Relaxed point defects in Ba2Au7Pb12 (P-3)

Each is one defect in a periodic cell, named by the atoms that it adds and removes. Nearby atoms may have rearranged, and its site needn't be the most stable one. Unless it was free, the lattice is the bulk crystal's, which may come from another functional.

One Au vacancy (Au20Ba6Pb36), relaxed in r2SCAN:
62
Lattice="6.012 -10.4131 4.7047 -12.024 0 4.7047 -6.012 -10.4131 -4.7047" pbc="T T T"
Pb -3.032 -14.261 -1.245
Pb -6.194 -13.123 -1.189
Pb -10.834 -11.07 -1.245
Pb -3.574 -9.215 -1.189
Pb -8.268 -8.901 -1.189
Pb -4.17 -5.909 -1.245
Au -9.248 -13.537 -1.141
Au -1.689 -11.653 -1.141
Au -7.099 -6.049 -1.141
Au -6.012 -10.413 -0.012
Au -4.347 -19.543 1.09
Pb 0.165 -18.174 1.149
Au -4.957 -14.805 1.066
Pb -15.822 -11.882 1.149
Au -10.343 -9.131 1.066
Au -14.751 -7.29 1.09
Au -2.736 -7.303 1.066
Au 1.062 -4.407 1.09
Pb -2.379 -1.183 1.149
Pb -2.982 -16.942 1.162
Pb -7.912 -14.917 1.2
Ba -11.998 -13.882 1.179
Ba -0.015 -13.863 1.179
Pb -3.769 -11.923 1.156
Pb -8.441 -11.601 1.156
Pb -13.181 -9.773 1.162
Pb -1.161 -9.807 1.2
Pb -5.826 -7.716 1.156
Pb -8.963 -6.515 1.2
Pb -1.873 -4.524 1.162
Ba -6.023 -3.495 1.179
Ba -6.001 -17.331 3.526
Pb -10.151 -16.302 3.543
Pb -3.061 -14.311 3.505
Pb -6.198 -13.111 3.549
Pb 1.157 -11.053 3.543
Pb -10.863 -11.019 3.505
Pb -3.583 -9.226 3.549
Pb -8.255 -8.903 3.549
Ba -12.009 -6.963 3.526
Ba -0.026 -6.945 3.526
Pb -4.112 -5.909 3.505
Pb -9.042 -3.884 3.543
Pb -9.645 -19.643 3.556
Au -13.086 -16.42 3.614
Au -9.288 -13.523 3.639
Au 2.727 -13.536 3.614
Au -1.681 -11.695 3.639
Pb 3.798 -8.944 3.556
Au -7.068 -6.021 3.639
Pb -12.189 -2.652 3.556
Au -7.677 -1.284 3.614
Au -6.012 -10.413 4.717
Au -4.925 -14.777 5.845
Au -10.335 -9.173 5.845
Au -2.776 -7.29 5.845
Pb -7.854 -14.918 5.949
Pb -3.756 -11.925 5.893
Pb -8.45 -11.611 5.893
Pb -1.19 -9.756 5.949
Pb -5.83 -7.703 5.893
Pb -8.992 -6.566 5.949

One Pb vacancy (Au21Ba6Pb35), relaxed in r2SCAN:
62
Lattice="6.012 -10.4131 4.7047 -12.024 0 4.7047 -6.012 -10.4131 -4.7047" pbc="T T T"
Au -1.523 -11.731 -1.176
Pb -10.849 -11.089 -1.165
Pb -8.471 -8.729 -1.22
Pb -4.133 -5.947 -1.162
Pb -3.039 -14.186 -1.065
Au -9.295 -13.596 -1.059
Pb -6.158 -13.173 -1.128
Pb -3.481 -9.339 -1.143
Au -7.103 -5.886 -1.056
Au -6.133 -10.32 -0.651
Au -0.005 -0.027 0.001
Au -4.334 -19.546 1.075
Au -5.028 -14.806 1.113
Pb -8.303 -11.508 1.056
Au -10.32 -9.097 1.119
Pb -5.853 -7.883 1.061
Au -2.728 -7.382 1.087
Pb -2.971 -16.875 1.156
Pb -7.983 -14.945 1.216
Ba -12.005 -13.919 1.204
Ba 0.065 -13.867 1.206
Pb -15.792 -11.927 1.2
Pb -1.202 -9.986 1.209
Pb -13.146 -9.782 1.178
Au -14.788 -7.328 1.191
Pb -8.961 -6.415 1.202
Pb -1.875 -4.55 1.238
Au 1.08 -4.362 1.166
Ba -6.034 -3.484 1.197
Pb -2.4 -1.199 1.25
Pb 0.161 -18.174 1.254
Pb -3.071 -14.145 3.356
Pb -6.187 -13.053 3.441
Pb -4.19 -5.963 3.447
Ba -6.045 -17.313 3.538
Pb -10.737 -11.06 3.474
Pb 1.217 -11.041 3.526
Pb -3.55 -9.277 3.496
Pb -8.271 -8.835 3.549
Ba -0.038 -6.998 3.524
Pb -9.105 -3.877 3.523
Pb -9.593 -19.648 3.577
Au -13.074 -16.366 3.631
Pb -10.137 -16.361 3.557
Pb 3.782 -8.892 3.562
Ba -12.017 -6.969 3.562
Pb -12.241 -2.727 3.565
Au -7.682 -1.31 3.645
Au -9.213 -13.57 3.654
Au 2.731 -13.567 3.676
Au -1.624 -11.653 3.732
Au -7.116 -5.991 3.7
Au -6.004 -10.375 4.636
Au -4.955 -14.767 5.682
Au -2.765 -7.335 5.721
Au -10.431 -9.135 5.785
Pb -7.889 -14.934 5.937
Pb -3.807 -11.919 5.874
Pb -8.395 -11.555 5.88
Pb -5.819 -7.718 5.889
Pb -1.143 -9.784 5.984
Pb -8.997 -6.485 6
